Relaxed crystal structures

Os2TiGa (Fm-3m), relaxed in r2SCAN:
{"group": "Fm-3m", "cell": {"a": 6.097}, "sites": [["Ga", "4a", 0, 0, 0], ["Ti", "4b", 0.5, 0.5, 0.5], ["Os", "8c", 0.25, 0.25, 0.25]]}

TiOsIrGa (F-43m), relaxed in r2SCAN:
{"group": "F-43m", "cell": {"a": 6.093}, "sites": [["Ga", "4a", 0, 0, 0], ["Ti", "4b", 0.5, 0.5, 0.5], ["Os", "4c", 0.25, 0.25, 0.25], ["Ir", "4d", 0.75, 0.75, 0.75]]}

TiTc2Ga (Fm-3m), relaxed in r2SCAN:
{"group": "Fm-3m", "cell": {"a": 6.126}, "sites": [["Ga", "4a", 0, 0, 0], ["Ti", "4b", 0.5, 0.5, 0.5], ["Tc", "8c", 0.25, 0.25, 0.25]]}

TiTc2Ga (P4/mmm), relaxed in r2SCAN:
{"group": "P4/mmm", "cell": {"a": 3.201, "c": 5.687}, "sites": [["Ga", "1a", 0, 0, 0], ["Ti", "1b", 0, 0, 0.5], ["Tc", "2h", 0.5, 0.5, 0.2354]]}
